Relaxed structures from a DFT study of Y on B's site at the coherent twin boundary on (111) in BN (F-43m)

They can include metastable forms and reference structures, such as a clean host or a free molecule. Learned potentials proposed many of the starting structures, and made any amorphous part.

A guest at one site (B191N192Y), relaxed in r2SCAN:
384
Lattice="7.6573 -4.4209 0 0 8.8419 0 0 0 33.382" pbc="T T T"
N 2.552 -0.369 1.389
N 0.957 2.395 1.389
N 4.148 2.395 1.389
N 6.313 -2.19 1.533
N 0.02 0.011 1.526
N 5.085 0.011 1.526
N 7.605 0.048 1.533
N 6.449 2.231 1.533
N 2.552 4.397 1.526
N 5.157 4.469 1.533
N 1.26 6.562 1.533
N 3.845 6.562 1.533
B 7.577 -2.902 2.028
B 3.829 -0.829 2.028
B 5.185 1.519 2.028
B 1.197 3.73 2.028
B 3.908 3.73 2.028
B 1.276 8.013 2.028
B 5.105 -2.948 2.058
B 6.351 -0.72 2.06
Y 2.552 1.473 2.115
B 6.411 3.701 2.06
B 0 5.894 2.058
B 2.552 5.86 2.06
N 5.105 -2.948 3.642
N 1.29 -0.737 3.639
N 3.815 -0.737 3.639
N 6.371 -0.731 3.636
N 0.007 1.485 3.639
N 5.098 1.485 3.639
N 1.27 3.672 3.639
N 3.835 3.672 3.639
N 6.391 3.69 3.636
N 0 5.894 3.642
N 2.552 5.883 3.636
N 2.552 1.473 4.084
B 6.383 -3.683 4.165
B 5.102 -1.473 4.165
B 7.652 -1.471 4.166
B 6.379 0.738 4.165
B 5.11 2.95 4.166
B 1.276 5.155 4.165
B 3.829 5.155 4.165
B 0.003 7.369 4.165
B 2.552 7.362 4.166
B 1.265 0.73 4.28
B 3.84 0.73 4.28
B 2.552 2.96 4.28
N 5.108 -1.475 5.738
N 7.656 -1.473 5.739
N 6.384 0.735 5.738
N 5.106 2.948 5.739
N 7.654 2.945 5.738
N 1.277 5.161 5.738
N 3.828 5.161 5.738
N 6.378 5.156 5.738
N 2.552 7.367 5.739
N 1.237 0.714 5.815
N 3.868 0.714 5.815
N 2.552 2.992 5.815
B 3.831 -2.21 6.259
B 6.381 -2.214 6.259
B 2.552 -0.012 6.296
B 5.124 -0.011 6.292
B 1.266 2.216 6.296
B 3.839 2.216 6.296
B 6.382 2.207 6.259
B 0.002 4.423 6.259
B 2.552 4.442 6.292
B 5.103 4.423 6.259
B 7.639 4.41 6.292
B 1.274 6.632 6.259
N 3.83 -2.209 7.826
N 6.382 -2.213 7.826
N 2.552 -0.005 7.843
N 5.118 -0.008 7.845
N 1.272 2.213 7.843
N 3.833 2.213 7.843
N 6.38 2.208 7.826
N 0.002 4.421 7.826
N 2.552 4.436 7.845
N 5.103 4.421 7.826
N 7.644 4.413 7.845
N 1.275 6.633 7.826
B 5.105 -2.947 8.35
B 0 5.894 8.35
B 7.652 -2.95 8.36
B 3.834 -0.74 8.36
B 6.387 -0.74 8.359
B 2.552 1.473 8.362
B 5.11 1.471 8.36
B 1.276 3.69 8.36
B 3.829 3.69 8.36
B 6.375 3.681 8.359
B 2.552 5.901 8.359
B 1.271 8.102 8.36
N 5.105 -2.947 9.925
N 7.656 -2.948 9.93
N 3.83 -0.738 9.93
N 6.385 -0.739 9.93
N 2.552 1.474 9.93
N 5.107 1.472 9.93
N 1.276 3.686 9.93
N 3.829 3.686 9.93
N 6.377 3.682 9.93
N 0 5.894 9.925
N 2.552 5.899 9.93
N 1.274 8.104 9.93
B 3.829 -2.21 10.451
B 6.381 -2.211 10.451
B 2.552 -0.001 10.451
B 5.107 -0.001 10.451
B 1.275 2.211 10.451
B 3.83 2.211 10.451
B 6.381 2.21 10.451
B 0.001 4.421 10.451
B 2.552 4.423 10.451
B 5.104 4.421 10.451
B 7.655 4.42 10.451
B 1.276 6.632 10.451
N 3.829 -2.211 12.008
N 6.381 -2.211 12.008
N -0.001 0 12.008
N 2.552 0 12.008
N 5.106 0 12.008
N 1.276 2.21 12.008
N 3.829 2.21 12.008
N 6.382 2.21 12.008
N 0 4.421 12.008
N 2.552 4.422 12.008
N 5.105 4.421 12.008
N 1.276 6.631 12.008
B 6.381 -3.684 12.527
B 2.552 -1.474 12.527
B 5.105 -1.474 12.527
B 1.276 0.737 12.527
B 3.829 0.737 12.527
B 6.381 0.737 12.527
B 0 2.947 12.527
B 2.552 2.948 12.527
B 5.105 2.947 12.527
B 1.276 5.158 12.527
B 3.829 5.158 12.527
B 0 7.368 12.527
N 6.381 -3.684 14.086
N 2.552 -1.474 14.085
N 5.105 -1.474 14.086
N 1.276 0.737 14.085
N 3.829 0.737 14.085
N 6.381 0.737 14.086
N 0 2.947 14.085
N 2.552 2.947 14.085
N 5.105 2.947 14.085
N 1.276 5.158 14.086
N 3.829 5.158 14.086
N 0 7.368 14.086
B 5.105 -2.947 14.604
B 1.276 -0.737 14.604
B 3.829 -0.737 14.604
B 6.381 -0.737 14.604
B 0 1.474 14.604
B 2.552 1.474 14.604
B 5.105 1.474 14.604
B 1.276 3.684 14.604
B 3.829 3.684 14.604
B 6.381 3.684 14.604
B 0 5.894 14.604
B 2.552 5.894 14.604
N 5.105 -2.947 16.163
N 1.276 -0.737 16.163
N 3.829 -0.737 16.163
N 6.381 -0.737 16.163
N 0 1.474 16.163
N 2.552 1.474 16.163
N 5.105 1.474 16.163
N 1.276 3.684 16.163
N 3.829 3.684 16.163
N 6.381 3.684 16.163
N 0 5.894 16.163
N 2.552 5.895 16.163
B 3.829 -2.211 16.681
B 6.381 -2.211 16.681
B 0 0 16.681
B 2.552 0 16.681
B 5.105 0 16.681
B 1.276 2.21 16.681
B 3.829 2.21 16.681
B 6.381 2.21 16.681
B 0 4.421 16.681
B 2.552 4.421 16.681
B 5.105 4.421 16.681
B 1.276 6.631 16.681
N 3.829 -2.211 18.24
N 6.381 -2.211 18.24
N 0 0 18.24
N 2.552 0 18.24
N 5.105 0 18.24
N 1.276 2.21 18.24
N 3.829 2.21 18.24
N 6.381 2.21 18.24
N 0 4.421 18.24
N 2.552 4.421 18.24
N 5.105 4.421 18.24
N 1.276 6.631 18.24
B 6.381 -3.684 18.759
B 2.552 -1.474 18.759
B 5.105 -1.474 18.759
B 1.276 0.737 18.759
B 3.829 0.737 18.759
B 6.381 0.737 18.759
B 0 2.947 18.759
B 2.552 2.947 18.759
B 5.105 2.947 18.759
B 1.276 5.158 18.759
B 3.829 5.158 18.759
B 0 7.368 18.759
N 6.381 -3.684 20.317
N 2.552 -1.474 20.317
N 5.105 -1.474 20.317
N 1.276 0.737 20.317
N 3.829 0.737 20.317
N 6.381 0.737 20.317
N 0 2.947 20.317
N 2.552 2.947 20.317
N 5.105 2.947 20.317
N 1.276 5.158 20.317
N 3.829 5.158 20.317
N 0 7.368 20.317
B 5.105 -2.947 20.836
B 1.276 -0.737 20.836
B 3.829 -0.737 20.836
B 6.381 -0.737 20.836
B 0 1.473 20.836
B 2.552 1.473 20.836
B 5.105 1.473 20.836
B 1.276 3.684 20.836
B 3.829 3.684 20.836
B 6.381 3.684 20.836
B 0 5.894 20.836
B 2.552 5.894 20.836
N 5.105 -2.947 22.395
N 1.276 -0.737 22.394
N 3.829 -0.737 22.394
N 6.381 -0.737 22.395
N 0 1.473 22.394
N 2.552 1.473 22.394
N 5.105 1.473 22.394
N 1.276 3.684 22.394
N 3.829 3.684 22.394
N 6.381 3.684 22.395
N 0 5.894 22.395
N 2.552 5.894 22.395
B 3.829 -2.211 22.913
B 6.381 -2.211 22.913
B 0 0 22.913
B 2.552 0 22.913
B 5.105 0 22.913
B 1.276 2.21 22.913
B 3.829 2.21 22.913
B 6.381 2.21 22.913
B 0 4.421 22.913
B 2.552 4.421 22.913
B 5.105 4.421 22.913
B 1.276 6.631 22.913
N 3.829 -2.211 24.471
N 6.381 -2.211 24.471
N 0 0 24.471
N 2.552 0 24.471
N 5.105 0 24.471
N 1.276 2.21 24.471
N 3.829 2.21 24.471
N 6.381 2.21 24.471
N 0 4.421 24.471
N 2.552 4.421 24.471
N 5.105 4.421 24.471
N 1.276 6.631 24.471
B 6.381 -3.684 24.994
B 2.552 -1.474 24.995
B 5.105 -1.474 24.994
B 1.277 0.737 24.994
B 3.828 0.737 24.994
B 6.381 0.737 24.994
B 0 2.947 24.995
B 2.552 2.947 24.994
B 5.105 2.947 24.995
B 1.276 5.158 24.994
B 3.829 5.158 24.994
B 0 7.368 24.994
N 6.381 -3.684 26.565
N 2.552 -1.474 26.566
N 5.105 -1.474 26.565
N 1.277 0.737 26.565
N 3.828 0.737 26.565
N 6.381 0.737 26.565
N 0 2.947 26.566
N 2.552 2.946 26.565
N 5.105 2.947 26.566
N 1.276 5.157 26.565
N 3.829 5.157 26.565
N 0 7.368 26.565
B 3.829 -2.211 27.087
B 6.381 -2.211 27.087
B 0.001 0 27.085
B 2.552 0 27.087
B 5.104 0 27.085
B 1.277 2.21 27.087
B 3.828 2.21 27.087
B 6.381 2.21 27.087
B 0 4.421 27.087
B 2.552 4.419 27.085
B 5.105 4.421 27.087
B 1.276 6.631 27.087
N 6.38 -2.21 28.645
N 0.003 0.001 28.641
N 2.552 0 28.646
N 5.102 0.001 28.641
N 7.656 0 28.645
N 1.277 2.21 28.646
N 3.828 2.21 28.646
N 6.382 2.211 28.645
N 2.552 4.418 28.641
N 5.106 4.421 28.645
N 1.276 6.63 28.645
N 3.829 6.63 28.645
B 5.105 -2.948 29.166
B 1.277 -0.737 29.163
B 3.828 -0.737 29.163
B 6.375 -0.734 29.16
B 0.001 1.473 29.163
B 2.552 1.473 29.167
B 5.104 1.473 29.163
B 1.276 3.683 29.163
B 3.828 3.683 29.163
B 6.387 3.687 29.16
B 0 5.894 29.166
B 2.552 5.887 29.16
N 5.105 -2.948 30.728
N 1.278 -0.739 30.723
N 3.826 -0.739 30.723
N 6.368 -0.73 30.713
N 0 1.476 30.723
N 2.552 1.473 30.732
N 5.105 1.476 30.723
N 1.274 3.683 30.723
N 3.831 3.683 30.723
N 6.394 3.691 30.713
N 0 5.894 30.728
N 2.552 5.879 30.713
B 6.387 -3.679 31.244
B 5.098 -1.472 31.244
B 7.637 -1.462 31.224
B 1.277 0.737 31.249
B 3.828 0.737 31.249
B 6.376 0.742 31.244
B 2.552 2.946 31.249
B 5.126 2.959 31.224
B 1.274 5.15 31.244
B 3.83 5.15 31.244
B 2.552 7.344 31.224
B 0.007 7.37 31.244
N 6.389 -3.673 32.812
N 5.091 -1.473 32.812
N 7.612 -1.448 32.756
N 1.273 0.735 32.82
N 3.832 0.735 32.82
N 6.373 0.748 32.812
N 2.552 2.951 32.82
N 5.15 2.973 32.756
N 1.27 5.145 32.812
N 3.835 5.145 32.812
N 2.552 7.316 32.756
N 0.014 7.369 32.812
B 6.358 -2.197 33.328
B 2.552 -0.085 33.296
B 0.007 0.004 33.339
B 5.098 0.004 33.339
B 7.634 0.013 33.328
B 6.405 2.224 33.328
B 1.203 2.252 33.296
B 3.902 2.252 33.296
B 2.552 4.413 33.339
B 5.129 4.434 33.328
B 1.277 6.604 33.328
B 3.828 6.604 33.328

A guest at one site (B191N192Y), relaxed in r2SCAN:
384
Lattice="7.6573 -4.4209 0 0 8.8419 0 0 0 33.382" pbc="T T T"
Y 0 0.001 0.031
N 3.819 -2.204 1.552
N 6.375 -2.222 1.555
N 2.546 0.012 1.555
N 5.105 0 1.557
N 1.283 2.199 1.555
N 3.839 2.217 1.552
N 6.395 2.211 1.555
N 0 4.41 1.552
N 2.553 4.421 1.557
N 5.112 4.433 1.555
N 1.263 6.632 1.555
N 0 0 2
B 5.1 -2.944 2.081
B 3.827 -0.735 2.081
B 6.381 -0.739 2.081
B 2.558 1.477 2.081
B 5.108 1.475 2.081
B 1.277 3.682 2.081
B 3.831 3.686 2.081
B 0 5.89 2.081
B 2.55 5.896 2.081
B 1.288 -0.743 2.196
B 0 1.487 2.196
B 6.37 3.678 2.196
N 5.104 -2.946 3.655
N 1.316 -0.759 3.731
N 3.832 -0.738 3.654
N 6.382 -0.733 3.654
N 0 1.519 3.731
N 2.554 1.475 3.655
N 5.102 1.473 3.654
N 1.276 3.688 3.654
N 3.826 3.683 3.654
N 6.342 3.662 3.731
N 0 5.894 3.655
N 2.556 5.893 3.654
B 6.371 -3.678 4.212
B 2.571 -1.484 4.209
B 5.107 -1.471 4.174
B 1.286 0.743 4.212
B 3.829 0.734 4.174
B 6.379 0.738 4.174
B 2.55 2.949 4.174
B 5.086 2.937 4.209
B 0 2.969 4.209
B 1.279 5.159 4.174
B 3.829 5.155 4.174
B 0 7.357 4.212
N 5.107 -1.473 5.742
N 3.828 0.735 5.742
N 6.38 0.739 5.742
N 2.55 2.948 5.742
N 1.278 5.16 5.742
N 3.83 5.156 5.742
N 6.377 -3.681 5.76
N 2.566 -1.481 5.761
N 1.281 0.74 5.76
N 5.092 2.94 5.761
N 0 2.963 5.761
N 0 7.364 5.76
B 3.835 -2.213 6.27
B 6.381 -2.204 6.272
B 0 0 6.273
B 2.558 -0.002 6.272
B 5.105 0 6.261
B 1.277 2.217 6.272
B 3.823 2.208 6.27
B 6.376 2.208 6.272
B 0 4.428 6.27
B 2.553 4.421 6.261
B 5.1 4.419 6.272
B 1.281 6.628 6.272
N 3.833 -2.212 7.828
N 6.381 -2.208 7.829
N 0 0 7.829
N 2.555 0 7.829
N 5.105 0 7.824
N 1.277 2.213 7.829
N 3.825 2.208 7.828
N 6.38 2.21 7.829
N 0 4.426 7.828
N 2.553 4.421 7.824
N 5.103 4.42 7.829
N 1.278 6.631 7.829
B 5.106 -2.947 8.353
B 1.278 -0.737 8.351
B 3.831 -0.737 8.35
B 6.381 -0.734 8.35
B 0 1.476 8.351
B 2.552 1.474 8.353
B 5.103 1.473 8.35
B 1.276 3.687 8.35
B 3.827 3.683 8.35
B 6.38 3.684 8.351
B 0 5.896 8.353
B 2.554 5.894 8.35
N 5.106 -2.947 9.923
N 1.277 -0.737 9.922
N 3.83 -0.737 9.922
N 6.381 -0.736 9.922
N 0 1.474 9.922
N 2.552 1.474 9.923
N 5.104 1.474 9.922
N 1.276 3.685 9.922
N 3.828 3.684 9.922
N 6.381 3.684 9.922
N 0 5.896 9.923
N 2.553 5.894 9.922
B 3.829 -2.21 10.444
B 6.381 -2.21 10.444
B 0 0 10.443
B 2.553 0 10.444
B 5.105 0 10.444
B 1.276 2.211 10.444
B 3.828 2.211 10.444
B 6.381 2.211 10.444
B 0 4.422 10.444
B 2.553 4.421 10.444
B 5.105 4.421 10.444
B 1.277 6.632 10.444
N 3.829 -2.21 12.001
N 6.381 -2.21 12.001
N 0 0 12.001
N 2.553 0 12.001
N 5.105 0 12.001
N 1.276 2.211 12.001
N 3.829 2.211 12.001
N 6.381 2.211 12.001
N 0 4.421 12.001
N 2.553 4.421 12.001
N 5.105 4.421 12.001
N 1.277 6.632 12.001
B 6.381 -3.684 12.52
B 2.553 -1.473 12.52
B 5.105 -1.473 12.52
B 1.276 0.737 12.52
B 3.829 0.737 12.52
B 6.381 0.737 12.52
B 0 2.948 12.52
B 2.553 2.948 12.52
B 5.105 2.948 12.52
B 1.277 5.158 12.52
B 3.829 5.158 12.52
B 0 7.369 12.52
N 6.381 -3.684 14.078
N 2.553 -1.473 14.079
N 5.105 -1.473 14.079
N 1.276 0.737 14.078
N 3.829 0.737 14.079
N 6.381 0.737 14.079
N 0 2.948 14.079
N 2.553 2.948 14.079
N 5.105 2.948 14.079
N 1.276 5.158 14.079
N 3.829 5.158 14.079
N 0 7.369 14.078
B 5.105 -2.947 14.597
B 1.276 -0.737 14.597
B 3.829 -0.737 14.597
B 6.381 -0.737 14.597
B 0 1.474 14.597
B 2.553 1.474 14.597
B 5.105 1.474 14.597
B 1.276 3.684 14.597
B 3.829 3.684 14.597
B 6.381 3.684 14.597
B 0 5.895 14.597
B 2.553 5.895 14.597
N 5.105 -2.947 16.156
N 1.276 -0.737 16.156
N 3.829 -0.737 16.156
N 6.381 -0.737 16.156
N 0 1.474 16.156
N 2.553 1.474 16.156
N 5.105 1.474 16.156
N 1.276 3.684 16.156
N 3.829 3.684 16.156
N 6.381 3.684 16.156
N 0 5.895 16.156
N 2.553 5.895 16.156
B 3.829 -2.21 16.674
B 6.381 -2.21 16.674
B 0 0 16.674
B 2.553 0 16.674
B 5.105 0 16.674
B 1.276 2.211 16.674
B 3.829 2.211 16.674
B 6.381 2.211 16.674
B 0 4.421 16.674
B 2.553 4.421 16.674
B 5.105 4.421 16.674
B 1.276 6.632 16.674
N 3.829 -2.21 18.233
N 6.381 -2.21 18.233
N 0 0 18.233
N 2.553 0 18.233
N 5.105 0 18.233
N 1.276 2.211 18.233
N 3.829 2.211 18.233
N 6.381 2.211 18.233
N 0 4.421 18.233
N 2.553 4.421 18.233
N 5.105 4.421 18.233
N 1.276 6.632 18.233
B 6.381 -3.684 18.752
B 2.553 -1.473 18.752
B 5.105 -1.473 18.752
B 1.276 0.737 18.752
B 3.829 0.737 18.752
B 6.381 0.737 18.752
B 0 2.948 18.752
B 2.553 2.948 18.752
B 5.105 2.948 18.752
B 1.276 5.158 18.752
B 3.829 5.158 18.752
B 0 7.369 18.752
N 6.381 -3.684 20.31
N 2.553 -1.473 20.31
N 5.105 -1.473 20.31
N 1.276 0.737 20.31
N 3.829 0.737 20.31
N 6.381 0.737 20.31
N 0 2.948 20.31
N 2.553 2.948 20.31
N 5.105 2.948 20.31
N 1.276 5.158 20.31
N 3.829 5.158 20.31
N 0 7.369 20.31
B 5.105 -2.947 20.829
B 1.276 -0.736 20.829
B 3.829 -0.736 20.829
B 6.381 -0.736 20.829
B 0 1.474 20.829
B 2.553 1.474 20.829
B 5.105 1.474 20.829
B 1.276 3.684 20.829
B 3.829 3.684 20.829
B 6.381 3.684 20.829
B 0 5.895 20.829
B 2.553 5.895 20.829
N 5.105 -2.947 22.387
N 1.276 -0.736 22.388
N 3.829 -0.736 22.388
N 6.381 -0.737 22.388
N 0 1.474 22.388
N 2.553 1.474 22.387
N 5.105 1.474 22.388
N 1.277 3.684 22.388
N 3.829 3.685 22.388
N 6.381 3.685 22.388
N 0 5.895 22.387
N 2.553 5.895 22.388
B 3.829 -2.21 22.906
B 6.381 -2.21 22.906
B 0 0 22.906
B 2.553 0.001 22.906
B 5.105 0 22.906
B 1.277 2.211 22.906
B 3.829 2.211 22.906
B 6.382 2.211 22.906
B 0 4.421 22.906
B 2.553 4.421 22.906
B 5.105 4.422 22.906
B 1.276 6.632 22.906
N 3.829 -2.21 24.464
N 6.381 -2.21 24.464
N 0 0 24.465
N 2.553 0.001 24.464
N 5.105 0 24.464
N 1.277 2.21 24.464
N 3.829 2.211 24.464
N 6.382 2.211 24.464
N 0 4.421 24.464
N 2.553 4.421 24.464
N 5.105 4.422 24.464
N 1.276 6.632 24.464
B 6.382 -3.684 24.988
B 2.551 -1.473 24.986
B 5.105 -1.473 24.988
B 1.276 0.737 24.988
B 3.829 0.737 24.988
B 6.381 0.737 24.988
B 0 2.946 24.986
B 2.553 2.948 24.988
B 5.106 2.948 24.986
B 1.277 5.158 24.988
B 3.829 5.158 24.988
B 0 7.369 24.988
N 6.382 -3.684 26.56
N 2.55 -1.472 26.555
N 5.104 -1.473 26.559
N 1.276 0.737 26.56
N 3.83 0.738 26.559
N 6.381 0.736 26.559
N 0 2.945 26.555
N 2.554 2.948 26.559
N 5.108 2.949 26.555
N 1.276 5.157 26.559
N 3.828 5.159 26.559
N 0 7.369 26.56
B 3.823 -2.206 27.076
B 6.382 -2.211 27.08
B 0 0 27.084
B 2.552 0.001 27.08
B 5.105 0 27.082
B 1.276 2.21 27.08
B 3.835 2.214 27.076
B 6.382 2.211 27.08
B 0 4.414 27.076
B 2.553 4.421 27.082
B 5.106 4.422 27.08
B 1.276 6.632 27.08
N 3.816 -2.203 28.629
N 6.379 -2.211 28.638
N 0 0 28.648
N 2.553 0.003 28.638
N 5.105 0 28.644
N 1.279 2.21 28.638
N 3.842 2.218 28.629
N 6.384 2.209 28.638
N 0 4.407 28.629
N 2.553 4.421 28.644
N 5.105 4.424 28.638
N 1.274 6.63 28.638
B 5.084 -2.935 29.14
B 2.573 1.486 29.14
B 0 5.871 29.14
B 1.276 -0.736 29.165
B 3.823 -0.731 29.16
B 6.38 -0.744 29.16
B 0 1.474 29.165
B 5.112 1.476 29.16
B 1.278 3.677 29.16
B 3.834 3.69 29.16
B 6.382 3.685 29.165
B 2.545 5.897 29.16
N 5.06 -2.921 30.672
N 1.28 -0.738 30.736
N 3.821 -0.724 30.727
N 6.375 -0.749 30.727
N 0 1.478 30.736
N 2.598 1.5 30.672
N 5.119 1.475 30.727
N 1.283 3.672 30.727
N 3.837 3.696 30.727
N 6.378 3.683 30.736
N 0 5.843 30.672
N 2.539 5.896 30.727
B 6.308 -3.641 31.212
B 5.081 -1.46 31.243
B 6.382 0.71 31.243
B 1.35 0.78 31.212
B 3.852 0.751 31.243
B 2.576 2.961 31.243
B 1.276 5.131 31.243
B 3.805 5.172 31.243
B 0 7.284 31.212
B 2.546 -1.469 31.254
B 0 2.94 31.254
B 5.112 2.952 31.254
N 6.062 -3.499 32.687
N 1.596 0.922 32.687
N 0 7 32.687
N 2.532 -1.461 32.823
N 5.053 -1.425 32.83
N 6.365 0.668 32.831
N 3.897 0.758 32.831
N 0 2.924 32.823
N 2.605 2.996 32.831
N 5.125 2.96 32.823
N 1.292 5.089 32.831
N 3.761 5.179 32.831
B 6.302 -2.164 33.326
B 2.633 0.046 33.326
B 6.381 2.119 33.326
B 1.356 2.257 33.326
B 5.025 4.467 33.326
B 1.277 6.54 33.326
B 3.799 -2.193 33.357
B 5.105 0.001 33.356
B 3.859 2.228 33.357
B 0 4.387 33.357
B 2.553 4.421 33.356
